Relaxed structures: Au3La on amorphous HfSiO4

The learned potential PET-MAD made the oxide and the electrode by melting and quenching. DFT then relaxed the atoms toward forces of 0.1 eV/Å.

A periodic stack of oxide and electrode (Au41Hf19La14O76Si19), relaxed in r2SCAN:
169
Lattice="10.5 0 0 0 10.5 0 0 0 26.4224" pbc="T T T"
O 2.899 8.751 0.003
Si 2.56 10.338 0.197
O 7.45 8.175 0.299
O 10.4 6.448 0.613
Si 3.523 7.413 0.734
Si 9.971 0.263 0.845
O 6.472 0.374 0.785
O 5.136 7.369 0.947
O 1.174 0.262 1.07
O 3.745 0.507 1.05
O 7.275 3.668 1.363
O 3.202 4.114 1.436
O 9.378 9.447 1.49
Si 5.18 0.546 1.832
O 9.643 1.564 1.766
O 0.255 3.794 2.063
O 2.779 7.319 2.139
Hf 7.475 9.192 2.071
Hf 0.197 5.743 2.457
O 5.18 1.884 2.697
Hf 8.705 3.366 2.686
Hf 0.961 1.78 2.885
O 5.379 9.758 2.851
Si 3.077 4.174 3.021
O 9.026 5.219 3.311
O 7.5 7.668 3.316
O 7.979 0.038 3.522
O 2.677 2.684 3.546
O 1.975 5.258 3.46
O 4.437 4.452 3.871
O 1.152 0.374 4.139
O 7.448 2.62 4.097
Hf 2.794 7.156 4.139
O 10.143 2.507 4.243
O 0.597 7.287 4.156
O 4.799 7.325 4.488
Si 7.533 1.079 4.622
Hf 4.742 2.348 4.596
O 2.842 8.998 4.811
Si 7.351 7.53 4.896
Hf 4.87 9.484 5.037
O 6.035 0.801 5.185
O 3.628 0.857 5.314
O 7.019 6.004 5.503
O 8.844 7.548 5.631
Si 10.471 7.61 5.607
O 6.636 8.751 5.64
Hf 4.942 5.558 5.699
Si 9.834 2.198 5.813
O 8.577 1.106 5.912
O 3.005 6.066 5.891
Hf 1.902 10.487 5.94
O 5.234 3.588 6.165
O 0.445 8.974 6.318
O 9.373 3.642 6.362
O 0.448 1.367 6.642
Hf 8.774 5.44 6.63
O 0.128 6.332 6.648
Au 3.967 9.111 7.814
La 9.278 10.222 8.045
Au 2.281 3.571 8.094
La 2.146 6.502 8.124
Au 5.231 6.514 8.271
La 5.485 3.398 8.588
Au 6.167 0.156 8.746
Au 3.369 1.161 8.801
Au 8.231 4.646 9.097
Au 1.496 9.817 9.472
Au 8.206 1.902 9.736
Au 0.017 5.498 10.393
Au 9.987 8.19 10.435
Au 3.972 7.573 10.511
La 0.968 2.526 10.673
La 7.274 6.718 11.133
Au 7.679 9.819 11.108
Au 2.691 5.19 11.244
Au 4.126 2.799 11.301
La 4.589 10.35 11.426
Au 6.769 3.688 11.595
Au 0.685 10.115 12.148
Au 8.971 1.694 12.326
Au 9.207 4.546 12.947
La 0.877 6.997 13.113
Au 3.969 6.77 13.216
Au 2.59 1.419 13.328
Au 6.108 8.475 13.427
Au 1.409 4.035 13.706
Au 8.323 6.867 14.22
La 8.562 9.956 14.245
Au 7.402 2.856 14.326
La 4.506 3.765 14.325
Au 5.433 0.551 14.42
Au 10.445 1.996 14.789
Au 1.34 9.889 14.848
Au 2.191 5.749 15.769
La 4.037 8.504 15.863
Au 0.028 7.671 16.073
Au 3.269 1.145 16.165
La 9.465 4.635 16.217
Au 6.717 7.163 16.641
Au 8.533 1.417 16.68
Au 6.354 3.111 16.915
Au 4.714 5.288 17.077
Au 1.211 2.758 17.232
Au 8.5 9.178 17.237
Au 6.13 0.206 17.476
La 0.731 10.474 17.948
Au 2.04 7.666 18.065
Au 2.162 4.969 18.595
Au 3.795 9.784 18.682
La 4.117 2.485 18.927
O 9.375 4.475 19.124
Au 4.169 6.775 19.642
O 9.164 7.211 19.64
La 6.662 8.279 19.697
O 10.088 1.255 19.854
Hf 0.334 3.22 19.933
Si 8.707 5.615 20.021
O 7.117 5.723 20.159
O 2.137 2.143 20.403
O 6.139 2.886 20.846
O 7.614 0.677 20.898
O 3.891 3.894 21.139
Si 9.15 1.21 21.195
Si 9.759 7.394 21.194
Hf 5.636 4.916 21.403
O 9.476 5.786 21.503
O 0.761 7.819 21.459
O 9.192 2.828 21.584
Si 6.422 1.534 21.681
Si 2.65 3.046 21.655
O 8.673 8.433 21.824
O 5.072 0.652 21.889
O 1.316 3.981 21.924
O 9.768 0.364 22.408
O 6.325 8.064 22.468
O 7.077 4.701 22.786
O 4.637 6.038 22.807
O 1.85 10.123 22.82
O 2.927 2.239 23.023
Hf 1.763 8.1 23.131
O 7.123 1.835 23.163
Si 7.772 8.43 23.218
O 3.807 8.552 23.277
Hf 3.693 0.387 23.353
Si 5.053 7.476 23.353
Hf 8.395 3.541 23.471
O 0.021 2.427 24.032
Hf 1.082 4.121 23.972
O 1.244 6.286 24.012
O 7.585 9.8 24.027
Hf 0.332 0.411 24.057
O 8.4 7.297 24.149
O 0.356 8.681 24.442
O 9.712 4.842 24.457
O 5.08 0.581 24.757
O 5.597 7.521 24.861
Hf 6.926 0.82 25.097
Hf 10.061 6.809 25.131
O 2.268 0.45 25.154
O 7.38 3.018 25.31
O 2.463 3.853 25.333
O 9.553 0.47 25.718
O 5.045 3.978 26.103
O 6.978 5.659 26.13
O 3.279 6.125 26.189
Si 3.524 4.515 26.332
Si 6.332 7.153 26.254
Si 6.655 4.083 26.368

A periodic stack of oxide and electrode (Au41Hf19La14O76Si19), relaxed in r2SCAN:
169
Lattice="10.5 0 0 0 10.5 0 0 0 26.8302" pbc="T T T"
O 3.895 10.337 0.087
Hf 5.702 3.136 0.199
Si 1.755 7.038 0.211
O 8.925 8.347 0.269
O 9.1 0.723 0.401
O 5.577 6.554 0.42
O 6.15 9.052 0.551
Si 5.353 10.446 0.792
O 4.059 4.484 0.929
O 1.772 8.498 0.911
Hf 2.193 0.146 1.159
O 9.034 6.086 1.388
Si 5.719 7.761 1.484
O 0.355 3.796 1.648
O 2.002 6.121 1.587
Hf 2.265 3.82 1.83
O 2.74 1.876 1.866
Si 9.315 0.874 2.011
O 6.217 3.525 2.058
O 4.345 8.087 2.281
O 5.256 0.271 2.353
O 0.417 0.555 2.425
O 6.918 7.541 2.51
Hf 8.746 8.149 2.545
O 8.849 2.292 2.596
Hf 9.219 4.286 2.595
O 8.537 10.065 2.591
Hf 2.32 7.622 2.909
O 2.578 9.694 3.086
O 0.312 7.944 3.377
Si 6.086 4.214 3.51
O 5.165 5.577 3.48
O 2.498 4.065 3.77
O 7.575 4.686 4.001
O 10.226 5.16 4.017
Hf 4.638 9.796 3.961
Hf 1.427 0.504 4.327
O 3.184 6.941 4.53
O 5.718 3.198 4.721
O 8.69 8.27 4.669
Si 4.779 6.556 4.762
O 5.423 8.083 4.868
O 3.365 0.598 4.982
O 1.028 2.275 4.969
Si 10.289 8.249 4.953
O 5.905 0.247 5.114
Si 2.013 3.548 5.235
O 0.454 9.66 5.366
Si 10.354 5.434 5.619
O 0.208 7.02 5.886
Hf 4.826 1.807 6.023
O 5.247 5.687 6.042
O 1.206 4.666 6.108
O 3.261 3.146 6.183
Hf 7.13 4.323 6.226
O 8.996 5.027 6.342
La 7.014 9.229 6.569
Au 8.417 1.917 6.747
O 5.66 3.212 7.316
La 4.079 4.803 8.091
Au 4.844 0.064 8.241
Au 9.138 0.012 8.665
Au 7.076 5.599 8.702
Au 5.543 7.992 9.135
La 6.734 2.204 9.203
Au 9.628 7.882 9.161
Au 9.859 5.229 9.371
Au 10.027 2.483 9.604
Au 3.493 2.042 9.688
Au 2.935 8.814 9.98
Au 1.723 4.008 10.443
Au 0.543 9.875 10.741
Au 3.8 6.233 10.866
Au 4.966 10.395 11.075
Au 6.596 6.496 11.323
La 7.85 9.277 11.312
Au 5.34 3.926 11.436
La 0.994 6.94 11.727
La 8.6 4.148 11.924
Au 9.642 1.3 12.238
Au 6.815 1.655 12.325
La 2.229 1.251 12.714
Au 3.632 8.482 12.753
Au 2.688 4.458 13.03
Au 8.606 6.88 13.253
Au 9.97 9.29 13.53
Au 5.77 9.996 13.846
Au 4.766 2.688 13.911
Au 0.24 3.33 14.04
La 5.58 6.524 14.296
Au 2.52 6.667 14.774
Au 1.901 9.315 14.807
Au 8.169 4.503 14.968
La 8.375 1.404 15.166
Au 7.845 8.79 15.41
Au 3.877 0.719 15.672
Au 1.073 1.3 15.864
La 10.138 6.62 15.962
La 2.749 3.828 16.1
Au 5.783 3.845 16.198
Au 5.359 8.859 16.669
Au 10.251 9.478 16.786
Au 10.084 3.658 16.935
Au 7.099 6.381 16.992
Au 4.151 6.367 17.33
Au 6.103 1.015 17.439
La 2.655 9.228 17.864
Au 9.325 1.286 18.183
Au 1.503 5.964 18.218
La 7.845 9.025 18.524
La 7.157 3.488 18.865
Au 9.205 6.022 18.876
O 3.619 0.336 19.665
O 4.743 2.987 19.983
Si 3.54 1.903 20.058
O 2.025 2.454 20.087
O 2.978 8.492 20.224
O 7.127 2.896 21.215
Si 2.959 7.204 21.159
O 1.777 6.121 21.267
O 4.455 6.576 21.318
O 3.735 1.6 21.738
O 9.941 2.069 21.735
Hf 3.596 9.969 21.703
Hf 1.31 2.108 21.934
Hf 5.258 3.017 22.073
O 5.474 9.407 22.134
O 7.929 10.32 22.158
O 1.567 0.077 22.309
Hf 8.166 1.771 22.503
Si 1.146 5.493 22.644
O 2.781 8.111 22.583
O 6.462 5.369 22.678
Si 4.988 5.986 22.737
O 1.546 3.938 22.785
O 10.099 5.875 22.778
O 4.146 4.572 22.853
Si 6.922 9.289 22.924
O 7.566 7.801 23.038
O 6.183 1.694 23.262
Hf 8.267 5.958 23.5
O 8.379 3.787 23.769
O 2.044 6.05 23.915
O 3.584 10.379 23.867
O 4.523 6.971 23.973
Si 2.931 7.41 24.111
O 1.491 1.933 24.211
Hf 1.459 10.259 24.32
Hf 3.323 3.663 24.543
O 6.728 9.823 24.512
O 8.415 1.432 24.649
Hf 5.034 0.885 24.674
O 10.064 9.748 24.7
O 2.165 8.49 25.013
Si 8.549 2.981 25.17
O 8.475 6.249 25.445
O 4.92 4.713 25.485
Si 0.98 2.389 25.737
O 4.234 2.329 25.811
O 10.037 3.073 25.784
Hf 8.49 10.086 25.759
O 1.999 3.523 26.228
O 7.457 3.458 26.247
O 3.109 6.566 26.204
O 1.228 0.854 26.33
O 0.374 6.637 26.346
O 6.164 1.069 26.745
Si 4.381 5.658 26.688
Si 9.289 6.772 26.735

A periodic stack of oxide and electrode (Au41Hf19La14O76Si19), relaxed in r2SCAN:
169
Lattice="10.5 0 0 0 10.5 0 0 0 27.4417" pbc="T T T"
O 9.234 3.893 0.106
Hf 1.543 9.421 0.102
O 3.626 10.175 0.198
O 1.826 3.299 0.477
Si 8.724 9.09 0.476
O 5.346 7.943 0.569
O 8.476 0.18 0.774
Hf 7.461 4.402 0.793
O 1.057 0.531 1.031
O 4.196 1.993 1.173
Hf 0.136 4.67 1.191
O 2.528 8.104 1.362
O 7.031 2.381 1.657
O 8.41 8.136 1.715
Si 7.455 0.801 1.861
Hf 2.068 1.904 1.933
Hf 4.571 9.184 1.919
O 6.121 10.423 2.022
O 8.723 5.294 2.101
O 5.733 4.703 2.186
O 0.357 3.081 2.549
O 0.512 6.472 2.458
Si 1.871 7.371 2.692
O 3.172 0.006 2.848
Hf 5.228 2.809 2.852
O 3.116 6.471 3.224
O 8.355 0.774 3.285
O 3.238 3.051 3.338
Hf 8.897 6.951 3.273
O 5.168 8.207 3.532
O 1.283 8.751 3.458
Hf 5.052 6.063 3.739
O 1.284 1.113 3.969
O 7.041 6.629 3.996
Si 2.06 10.104 3.985
O 5.489 1.49 4.245
Hf 9.873 2.377 4.203
O 8.53 8.803 4.335
O 8.184 3.347 4.362
O 5.642 4.183 4.741
Si 8.44 10.366 4.685
Hf 2.419 2.837 5.144
O 9.589 6.131 5.111
Hf 6.457 8.257 5.342
O 0.472 3.507 5.401
O 2.65 9.819 5.428
O 9.514 0.774 5.484
Si 7.062 3.705 5.461
O 1.779 7.11 5.615
O 4.861 6.798 5.687
O 7.151 10.308 5.685
O 2.835 4.602 5.8
Hf 5.278 0.881 6.148
O 3.682 2.057 6.348
Hf 0.997 5.502 6.311
O 5.011 9.339 6.347
O 7.599 4.888 6.44
Hf 3.3 8.1 6.383
O 6.721 2.467 6.46
Si 8.624 6.169 6.468
O 7.702 7.471 6.65
La 4.559 4.295 7.507
O 9.835 6.045 7.55
La 8.231 0.862 8.126
Au 1.595 9.21 8.412
Au 2.788 6.603 8.637
Au 1.633 3.994 8.709
Au 5.218 1.498 8.943
Au 0.831 1.302 9.066
Au 9.512 3.348 9.425
Au 5.336 6.738 9.476
Au 7.42 5.045 9.811
La 10.418 6.386 9.902
Au 7.832 7.937 9.911
Au 5.717 9.638 10.115
Au 9.948 9.655 10.225
Au 3.187 2.673 10.506
Au 7.548 2.051 10.874
La 2.889 9.907 11.051
Au 2.714 6.797 11.357
La 5.197 4.766 12.014
Au 5.188 1.645 12.132
La 10.324 1.924 12.134
Au 1.6 4.427 12.144
Au 9.237 4.799 12.264
Au 5.138 7.863 12.279
La 7.607 9.786 12.557
Au 0.289 9.12 12.848
Au 2.587 1.742 13.225
Au 7.551 6.699 13.192
Au 7.333 2.873 13.561
Au 2.635 7.943 13.876
Au 4.494 10.097 13.911
Au 3.315 5.212 14.584
La 0.138 6.157 14.606
Au 9.224 1.177 14.854
Au 8.987 8.716 15.082
Au 1.218 3.116 15.334
La 4.622 2.453 15.416
La 5.622 7.492 15.415
Au 7.059 4.7 15.565
La 1.402 10.232 15.648
Au 6.748 10.488 15.599
Au 2.746 7.41 16.725
Au 4.298 10.016 16.948
Au 7.611 2.213 17.098
Au 9.552 4.342 17.065
Au 4.591 5.061 17.139
Au 8.195 6.867 17.052
Au 0.178 7.897 17.442
Au 10.372 1.689 17.616
Au 2.7 1.636 17.843
La 1.818 4.597 18.096
La 7.992 9.714 18.358
Au 5.394 7.656 18.48
Au 5.333 2.14 18.617
La 6.992 4.892 18.905
O 0.426 5.132 20.476
O 7.772 9.425 20.54
O 2.862 4.14 20.55
O 8.408 6.558 20.815
Hf 4.436 2.846 20.95
O 8.591 3.997 20.978
Si 9.449 5.389 21.196
O 6.022 3.932 21.442
Si 1.722 4.824 21.487
Hf 7.569 8.172 21.949
O 4.954 1.192 21.957
O 7.521 1.811 22.032
Si 7.471 3.419 22.017
O 2.196 6.224 22.107
O 1.325 3.766 22.621
O 9.857 5.518 22.733
Si 6.342 0.97 22.776
O 5.87 7.386 22.757
O 2.193 8.698 22.98
O 6.885 9.968 23.177
Si 2.174 7.158 23.432
O 8.975 7.908 23.357
O 7.725 3.94 23.516
O 1.969 1.495 23.587
O 3.759 3.438 23.622
Si 2.15 3.066 23.824
Si 9.732 6.6 23.927
Si 5.22 6.873 24.124
Hf 2.651 10.234 24.109
O 3.599 6.818 24.212
O 6.115 1.538 24.312
O 0.808 6.857 24.322
O 5.883 5.394 24.482
O 4.475 9.841 24.673
Si 7.434 4.816 24.851
O 8.678 5.859 24.991
Hf 4.928 3.297 25.242
O 1.617 3.653 25.234
Hf 6.253 10.074 25.229
O 5.854 7.768 25.392
O 1.686 9.739 25.638
O 3.804 1.825 25.989
O 6.895 3.8 26.03
O 3.799 4.468 26.396
Si 2.196 4.287 26.635
O 7.549 8.777 26.733
O 5.922 0.69 26.843
Si 6.442 7.526 26.951
O 1.277 5.515 27.166
O 7.072 6.105 27.227
Si 4.398 1.042 27.276
O 10.177 8.786 27.354
